Relaxed structures from a DFT study of Si on Ga's site at the Ga core of the 30° Shockley partial in GaAs (F-43m)

They can include metastable forms and reference structures, such as a clean host or a free molecule. Learned potentials proposed many of the starting structures, and made any amorphous part.

The defect in the perfect supercell (As288Ga287Si, charge -1), relaxed in r2SCAN:
576
Lattice="20.8284 -19.6372 0 20.8284 19.6372 0 0 0 16.0337" pbc="T T T"
As 20.827 -17.186 0.001
Ga 23.141 -16.365 0.001
As 16.199 -13.912 0.001
As 23.143 -13.91 0.001
Ga 18.513 -13.094 0.001
Ga 25.459 -13.089 0.001
As 11.571 -10.636 0.001
As 18.514 -10.638 0.001
As 25.462 -10.635 -0.001
Ga 13.885 -9.818 0.001
Ga 20.828 -9.82 0
Ga 27.78 -9.815 -0.001
As 13.885 -7.364 0.001
As 20.827 -7.365 0.001
Ga 9.256 -6.544 0.001
Ga 16.199 -6.545 0
Ga 23.142 -6.548 0
Ga 30.105 -6.546 0.033
As 9.257 -4.09 0.001
As 16.2 -4.091 0.001
As 23.143 -4.093 0
As 37.037 -4.133 0.016
Ga 4.626 -3.272 0.001
Ga 11.571 -3.271 0.001
Ga 18.515 -3.273 0
Ga 32.406 -3.293 0.031
As 4.628 -0.817 0.001
As 11.572 -0.817 0.001
As 18.515 -0.819 0.001
As 25.459 -0.82 -0.001
As 39.338 -0.828 0
Ga 6.942 0.003 0.001
Ga 13.886 0.003 0.001
Ga 20.83 0 0
Ga 27.775 -0.001 -0.002
Ga 34.713 -0.011 -0.001
As 34.713 2.448 -0.001
As 6.945 2.457 0.001
As 13.887 2.456 0.002
As 20.83 2.454 0.002
As 27.772 2.455 0.001
Ga 9.259 3.281 0.001
Ga 16.202 3.275 0.004
Ga 23.144 3.272 0.001
Ga 30.087 3.274 0
Ga 37.026 3.268 0.001
As 9.265 5.735 0
As 16.203 5.725 0.007
As 23.143 5.727 0.002
As 30.085 5.729 0.001
Ga 25.457 6.546 0.001
Ga 32.4 6.545 0.001
Ga 11.583 6.56 0.007
Ga 18.514 6.551 0.005
As 11.614 9.005 0.016
As 18.511 9.003 0.006
As 25.457 9.001 0.002
Ga 20.823 9.817 0.005
Ga 27.77 9.82 0.001
Ga 13.909 9.945 0.036
As 20.831 12.272 0.008
As 27.771 12.275 0.001
Ga 16.088 13.027 0.037
Ga 23.141 13.09 0.005
As 23.142 15.546 0.002
Ga 18.504 16.349 0.007
Ga 20.821 19.632 0.001
Ga 33.647 -6.61 1.911
Ga 19.669 -16.367 2.005
As 19.671 -13.911 2.005
As 26.617 -13.908 2.005
Ga 15.042 -13.093 2.005
Ga 21.985 -13.092 2.005
As 15.042 -10.638 2.005
As 21.987 -10.637 2.004
As 28.935 -10.634 2.004
Ga 10.413 -9.818 2.005
Ga 17.356 -9.819 2.005
Ga 24.303 -9.819 2.003
As 10.413 -7.363 2.005
As 17.355 -7.365 2.005
As 24.302 -7.365 2.003
As 31.285 -7.36 2.014
Ga 12.727 -6.545 2.005
Ga 19.67 -6.547 2.004
Ga 26.62 -6.549 1.997
As 5.786 -4.09 2.005
As 12.728 -4.09 2.005
As 19.671 -4.092 2.005
As 26.617 -4.093 2.002
As 33.566 -4.133 2.014
Ga 8.099 -3.271 2.005
Ga 15.042 -3.272 2.004
Ga 21.987 -3.274 2.004
Ga 28.934 -3.278 2.002
Ga 35.866 -3.284 1.995
As 1.155 -0.82 2.005
As 8.1 -0.816 2.005
As 15.043 -0.818 2.005
As 21.987 -0.819 2.004
As 28.93 -0.821 2.002
As 35.87 -0.826 2.004
Ga 3.468 0 2.005
Ga 10.414 0.004 2.005
Ga 17.358 0 2.006
Ga 24.302 -0.002 2.003
Ga 31.247 -0.005 1.996
Ga 38.182 -0.007 2.003
As 3.471 2.455 2.005
As 10.416 2.458 2.005
As 17.359 2.452 2.007
As 24.301 2.454 2.005
As 31.243 2.452 2.003
As 38.184 2.451 2.005
Ga 5.786 3.275 2.005
Ga 12.732 3.276 2.007
Ga 19.673 3.274 2.006
Ga 26.615 3.272 2.005
Ga 33.557 3.269 2.003
As 12.735 5.726 2.009
As 19.673 5.727 2.008
As 26.614 5.728 2.006
As 33.557 5.725 2.004
Ga 21.986 6.546 2.007
Ga 28.928 6.547 2.005
Ga 8.104 6.551 2.003
Ga 15.047 6.555 2.01
As 15.047 9.001 2.008
As 21.986 9 2.008
As 28.928 9.002 2.006
Ga 10.422 9.826 1.995
Ga 17.356 9.819 2.019
Ga 24.299 9.819 2.007
As 17.357 12.269 2.008
As 24.302 12.274 2.008
Ga 19.664 13.085 2.01
Ga 26.614 13.093 2.006
As 19.674 15.541 2.009
Ga 21.983 16.361 2.008
As 20.827 -17.185 4.009
Ga 23.141 -16.365 4.009
As 16.199 -13.912 4.009
As 23.143 -13.91 4.009
Ga 18.513 -13.093 4.009
Ga 25.459 -13.09 4.008
As 11.571 -10.637 4.009
As 18.514 -10.638 4.009
As 25.46 -10.636 4.008
Ga 13.885 -9.819 4.009
Ga 20.829 -9.819 4.008
Ga 27.777 -9.816 4.006
As 13.884 -7.364 4.009
As 20.827 -7.365 4.007
As 27.779 -7.362 4.001
Ga 30.103 -6.552 3.998
Ga 9.257 -6.544 4.01
Ga 16.198 -6.546 4.008
Ga 23.143 -6.547 4.006
As 9.257 -4.09 4.01
As 16.199 -4.091 4.009
As 23.144 -4.092 4.007
As 30.09 -4.095 4.006
As 37.027 -4.1 4.006
Ga 4.628 -3.272 4.01
Ga 11.571 -3.271 4.009
Ga 18.514 -3.273 4.008
Ga 25.461 -3.276 4.006
Ga 32.411 -3.288 3.998
As 4.628 -0.818 4.009
As 11.572 -0.817 4.009
As 18.515 -0.819 4.01
As 25.458 -0.82 4.007
As 32.4 -0.827 4.001
As 39.341 -0.823 4.009
Ga 6.942 0.002 4.009
Ga 13.887 0.001 4.01
Ga 20.83 0 4.009
Ga 27.775 -0.003 4.006
Ga 34.713 -0.007 4.006
As 6.944 2.457 4.009
As 13.888 2.453 4.011
As 20.829 2.454 4.01
As 27.772 2.453 4.008
As 34.713 2.451 4.008
Ga 9.259 3.278 4.009
Ga 16.203 3.273 4.012
Ga 23.144 3.272 4.009
Ga 30.086 3.272 4.006
Ga 37.027 3.269 4.008
As 9.261 5.731 4.009
As 16.204 5.724 4.012
As 23.144 5.727 4.011
As 30.085 5.728 4.008
Ga 18.517 6.544 4.014
Ga 25.457 6.547 4.01
Ga 32.4 6.545 4.008
Ga 11.577 6.553 4.01
As 11.579 9.004 4.006
As 18.521 8.996 4.017
As 25.457 9.001 4.011
Ga 13.901 9.82 4.013
Ga 20.83 9.817 4.015
Ga 27.77 9.821 4.01
As 13.891 12.269 3.992
As 20.832 12.271 4.012
As 27.771 12.275 4.01
Ga 16.203 13.076 4.013
Ga 23.143 13.09 4.012
As 23.145 15.545 4.011
Ga 18.509 16.357 4.01
Ga 20.825 19.634 4.009
Ga 19.669 -16.367 6.013
As 19.671 -13.911 6.013
As 26.616 -13.908 6.013
Ga 15.042 -13.093 6.013
Ga 21.985 -13.092 6.013
As 15.042 -10.637 6.013
As 21.986 -10.637 6.012
As 28.933 -10.634 6.012
Ga 10.414 -9.818 6.013
Ga 17.356 -9.819 6.013
Ga 24.301 -9.819 6.012
As 10.414 -7.363 6.014
As 17.354 -7.365 6.012
As 24.299 -7.364 6.009
As 31.248 -7.363 6.008
Ga 33.569 -6.555 5.989
Ga 12.728 -6.545 6.013
Ga 19.668 -6.547 6.011
Ga 26.617 -6.548 6.004
As 5.786 -4.09 6.015
As 12.728 -4.09 6.013
As 19.67 -4.092 6.012
As 26.617 -4.092 6.01
As 33.558 -4.097 6.008
Ga 8.099 -3.271 6.014
Ga 15.043 -3.272 6.014
Ga 21.986 -3.274 6.011
Ga 28.936 -3.279 6.012
Ga 35.872 -3.282 6.01
As 1.156 -0.82 6.014
As 8.1 -0.817 6.014
As 15.044 -0.819 6.014
As 21.986 -0.819 6.012
As 28.93 -0.821 6.01
As 35.87 -0.824 6.012
Ga 3.469 0 6.014
Ga 10.414 0.003 6.013
Ga 17.359 0 6.015
Ga 24.302 -0.001 6.011
Ga 31.245 -0.003 6.004
Ga 38.182 -0.005 6.013
As 3.472 2.455 6.013
As 10.416 2.456 6.014
As 17.359 2.453 6.016
As 24.301 2.454 6.013
As 31.242 2.454 6.009
As 38.184 2.452 6.013
Ga 5.786 3.275 6.013
Ga 12.731 3.275 6.014
Ga 19.674 3.272 6.016
Ga 26.615 3.273 6.011
Ga 33.557 3.271 6.012
As 12.732 5.727 6.014
As 19.674 5.725 6.019
As 26.614 5.729 6.013
As 33.556 5.727 6.013
Ga 8.103 6.55 6.013
Ga 15.049 6.544 6.017
Ga 21.987 6.545 6.016
Ga 28.928 6.549 6.011
As 15.048 8.994 6.021
As 21.988 8.999 6.019
As 28.928 9.003 6.013
Ga 10.423 9.82 6.01
Ga 17.36 9.816 6.019
Ga 24.3 9.818 6.017
As 17.365 12.27 6.021
As 24.301 12.273 6.017
Ga 19.674 13.087 6.017
Ga 26.614 13.092 6.015
As 19.672 15.543 6.014
Ga 21.984 16.362 6.014
As 20.828 -17.184 8.018
Ga 23.141 -16.365 8.018
As 16.199 -13.911 8.017
As 23.143 -13.91 8.017
Ga 18.513 -13.093 8.017
Ga 25.458 -13.091 8.018
As 11.571 -10.636 8.018
As 18.513 -10.638 8.017
As 25.458 -10.637 8.016
Ga 13.885 -9.818 8.017
Ga 20.828 -9.82 8.017
Ga 27.774 -9.817 8.016
As 13.885 -7.363 8.018
As 20.823 -7.365 8.014
As 27.766 -7.363 8.011
Ga 30.087 -6.554 8.01
Ga 9.256 -6.544 8.018
Ga 16.2 -6.546 8.017
Ga 23.137 -6.547 8.011
As 9.257 -4.09 8.018
As 16.2 -4.091 8.018
As 23.141 -4.092 8.014
As 30.089 -4.094 8.018
As 37.03 -4.097 8.016
Ga 4.627 -3.273 8.019
Ga 11.571 -3.271 8.018
Ga 18.515 -3.273 8.017
Ga 25.457 -3.275 8.012
Ga 32.408 -3.272 8.01
As 4.628 -0.818 8.018
As 11.572 -0.817 8.018
As 18.515 -0.819 8.019
As 25.458 -0.819 8.014
As 32.396 -0.815 8.011
As 39.341 -0.822 8.018
Ga 6.942 0.002 8.018
Ga 13.887 0.002 8.018
Ga 20.831 -0.001 8.018
Ga 27.773 0.001 8.012
Ga 34.713 -0.005 8.016
As 6.943 2.456 8.018
As 13.887 2.455 8.019
As 20.831 2.453 8.02
As 27.771 2.457 8.014
As 34.713 2.453 8.017
Ga 9.258 3.277 8.018
Ga 16.202 3.274 8.021
Ga 23.145 3.272 8.018
Ga 30.084 3.279 8.011
Ga 37.027 3.27 8.018
As 9.259 5.73 8.018
As 16.203 5.726 8.024
As 23.145 5.726 8.02
As 30.085 5.733 8.014
Ga 11.576 6.548 8.018
Ga 18.516 6.547 8.023
Ga 25.458 6.545 8.019
Ga 32.4 6.546 8.017
As 11.577 8.999 8.016
As 18.514 9 8.026
As 25.458 9 8.02
Ga 13.892 9.825 8.018
Ga 20.828 9.817 8.023
Ga 27.771 9.82 8.019
As 13.884 12.274 7.993
As 20.83 12.271 8.024
As 27.771 12.274 8.02
Ga 16.195 13.083 8.018
Ga 23.142 13.09 8.021
As 23.142 15.545 8.019
Ga 18.512 16.358 8.018
Ga 20.825 19.634 8.018
Ga 19.67 -16.366 10.022
As 19.671 -13.911 10.022
As 26.614 -13.91 10.022
Ga 15.043 -13.092 10.022
Ga 21.985 -13.093 10.022
As 15.043 -10.637 10.022
As 21.985 -10.638 10.021
As 28.927 -10.637 10.023
Ga 10.414 -9.818 10.022
Ga 17.357 -9.819 10.022
Ga 24.301 -9.82 10.021
Ga 31.241 -9.814 10.013
As 10.414 -7.363 10.023
As 17.357 -7.364 10.021
As 24.288 -7.365 10.014
As 31.238 -7.368 10.009
Ga 26.6 -6.55 10.013
Ga 33.564 -6.551 10.021
Ga 12.728 -6.544 10.022
Ga 19.671 -6.547 10.021
As 5.785 -4.09 10.023
As 12.729 -4.09 10.022
As 19.672 -4.092 10.021
As 26.609 -4.093 10.014
As 33.558 -4.086 10.01
Ga 8.099 -3.271 10.022
Ga 15.043 -3.272 10.022
Ga 21.987 -3.275 10.02
Ga 28.924 -3.27 10.02
Ga 35.865 -3.274 10.014
As 1.155 -0.82 10.023
As 8.1 -0.817 10.022
As 15.044 -0.818 10.023
As 21.988 -0.82 10.022
As 28.928 -0.813 10.014
As 35.87 -0.818 10.023
Ga 3.468 -0.001 10.022
Ga 10.414 0.003 10.022
Ga 17.358 0.001 10.023
Ga 24.303 -0.002 10.02
Ga 31.241 0.015 10.012
Ga 38.183 -0.003 10.023
As 3.47 2.454 10.022
As 10.415 2.457 10.023
As 17.358 2.455 10.025
As 24.302 2.453 10.022
As 31.239 2.466 10.014
As 38.185 2.453 10.022
Ga 5.785 3.274 10.022
Ga 12.73 3.277 10.023
Ga 19.673 3.273 10.024
Ga 26.617 3.272 10.021
Ga 33.558 3.272 10.022
As 12.731 5.729 10.024
As 19.673 5.727 10.027
As 26.615 5.727 10.023
As 33.557 5.728 10.021
Ga 8.101 6.548 10.023
Ga 21.986 6.545 10.025
Ga 28.929 6.546 10.022
Ga 15.045 6.553 10.026
As 15.038 9.007 10.033
As 21.987 9 10.027
As 28.929 9.001 10.023
Ga 17.354 9.82 10.031
Ga 24.299 9.818 10.024
As 17.349 12.275 10.033
As 24.299 12.273 10.026
Ga 19.664 13.087 10.026
Ga 26.612 13.092 10.024
As 19.67 15.543 10.024
Ga 21.982 16.361 10.024
As 20.827 -17.185 12.027
Ga 23.141 -16.366 12.027
As 16.201 -13.909 12.026
As 23.142 -13.911 12.026
Ga 18.514 -13.092 12.026
Ga 25.456 -13.092 12.027
As 11.572 -10.636 12.026
As 18.514 -10.637 12.026
As 25.458 -10.639 12.026
Ga 13.886 -9.818 12.026
Ga 20.829 -9.819 12.026
Ga 27.77 -9.81 12.025
As 13.885 -7.363 12.026
As 20.828 -7.365 12.026
As 27.753 -7.361 12.007
Ga 9.256 -6.544 12.027
Ga 16.2 -6.545 12.026
Ga 23.144 -6.548 12.025
Ga 30.089 -6.549 12.028
As 9.257 -4.09 12.027
As 16.2 -4.091 12.026
As 23.144 -4.093 12.025
As 30.077 -4.084 12.018
As 37.027 -4.092 12.024
Ga 4.625 -3.273 12.027
Ga 11.571 -3.27 12.026
Ga 18.515 -3.273 12.026
Ga 25.461 -3.277 12.023
Ga 32.403 -3.269 12.027
As 4.627 -0.818 12.027
As 11.572 -0.816 12.027
As 18.516 -0.819 12.027
As 25.46 -0.821 12.024
As 32.391 -0.799 12.007
As 39.34 -0.822 12.027
Ga 6.941 0.002 12.027
Ga 13.887 0.003 12.027
Ga 20.831 -0.001 12.026
Ga 27.776 -0.002 12.023
Ga 34.706 -0.002 12.025
As 6.943 2.456 12.027
As 13.887 2.456 12.028
As 20.83 2.454 12.028
As 27.773 2.454 12.025
As 34.716 2.454 12.026
Ga 9.258 3.277 12.027
Ga 16.201 3.28 12.029
Ga 23.145 3.272 12.027
Ga 30.087 3.273 12.025
Ga 37.028 3.272 12.027
As 9.259 5.73 12.027
As 16.198 5.732 12.033
As 23.144 5.726 12.028
As 30.086 5.729 12.026
Ga 18.513 6.548 12.03
Ga 25.458 6.546 12.027
Ga 32.4 6.545 12.026
Ga 11.575 6.551 12.029
As 11.571 9.001 12.024
As 18.514 9.001 12.033
As 25.457 9.001 12.028
Ga 20.825 9.819 12.03
Ga 27.77 9.819 12.027
As 13.909 12.256 12.025
As 20.823 12.273 12.034
As 27.771 12.274 12.027
Ga 23.136 13.09 12.029
As 23.141 15.545 12.028
Ga 18.51 16.359 12.03
Ga 20.824 19.634 12.027
Ga 13.893 9.798 12.062
Ga 16.221 13.09 12.063
Si 32.916 -6.096 12.921
Ga 19.669 -16.367 14.031
As 19.671 -13.912 14.031
As 26.616 -13.908 14.031
Ga 15.042 -13.092 14.031
Ga 21.985 -13.092 14.031
As 15.043 -10.637 14.03
As 21.986 -10.638 14.03
As 28.939 -10.629 14.027
Ga 10.414 -9.818 14.031
Ga 17.357 -9.819 14.03
Ga 24.301 -9.819 14.029
As 10.414 -7.363 14.031
As 17.356 -7.364 14.03
As 24.299 -7.365 14.031
As 31.229 -7.382 14.049
Ga 26.617 -6.552 14.02
Ga 12.728 -6.544 14.03
Ga 19.671 -6.547 14.03
As 5.785 -4.09 14.031
As 12.728 -4.09 14.03
As 19.672 -4.092 14.03
As 26.613 -4.095 14.029
As 33.568 -4.074 14.046
Ga 8.098 -3.271 14.031
Ga 15.043 -3.271 14.03
Ga 21.988 -3.275 14.029
Ga 28.927 -3.273 14.019
As 1.155 -0.82 14.031
As 8.1 -0.817 14.031
As 15.044 -0.817 14.031
As 21.988 -0.82 14.03
As 28.931 -0.817 14.029
As 35.866 -0.832 14.027
Ga 3.468 0 14.031
Ga 10.414 0.004 14.031
Ga 17.358 0.002 14.03
Ga 24.304 -0.002 14.028
Ga 31.248 -0.001 14.021
Ga 38.177 -0.007 14.031
As 3.471 2.454 14.031
As 10.416 2.457 14.031
As 17.358 2.455 14.032
As 24.302 2.453 14.03
As 31.242 2.455 14.032
As 38.184 2.451 14.031
Ga 5.785 3.275 14.031
Ga 12.73 3.28 14.032
Ga 19.672 3.275 14.032
Ga 26.616 3.272 14.03
Ga 33.557 3.271 14.03
As 12.732 5.731 14.034
As 19.672 5.728 14.034
As 26.615 5.727 14.031
As 33.557 5.727 14.03
Ga 21.985 6.546 14.032
Ga 28.929 6.546 14.03
Ga 8.102 6.554 14.031
Ga 15.045 6.558 14.043
As 21.985 9 14.034
As 28.928 9.002 14.031
Ga 17.348 9.825 14.033
Ga 24.297 9.819 14.032
As 24.299 12.273 14.032
Ga 19.66 13.085 14.043
Ga 26.611 13.092 14.031
As 19.669 15.542 14.034
Ga 21.979 16.361 14.032
Ga 35.899 -3.294 14.052
As 15.038 9.004 14.074
Ga 10.443 9.798 14.052
As 17.352 12.276 14.075
As 13.775 12.351 15.826
As 27.782 -7.361 16.027
As 30.085 -4.091 16.03
Ga 25.459 -3.276 16.032
As 32.4 -0.831 16.027
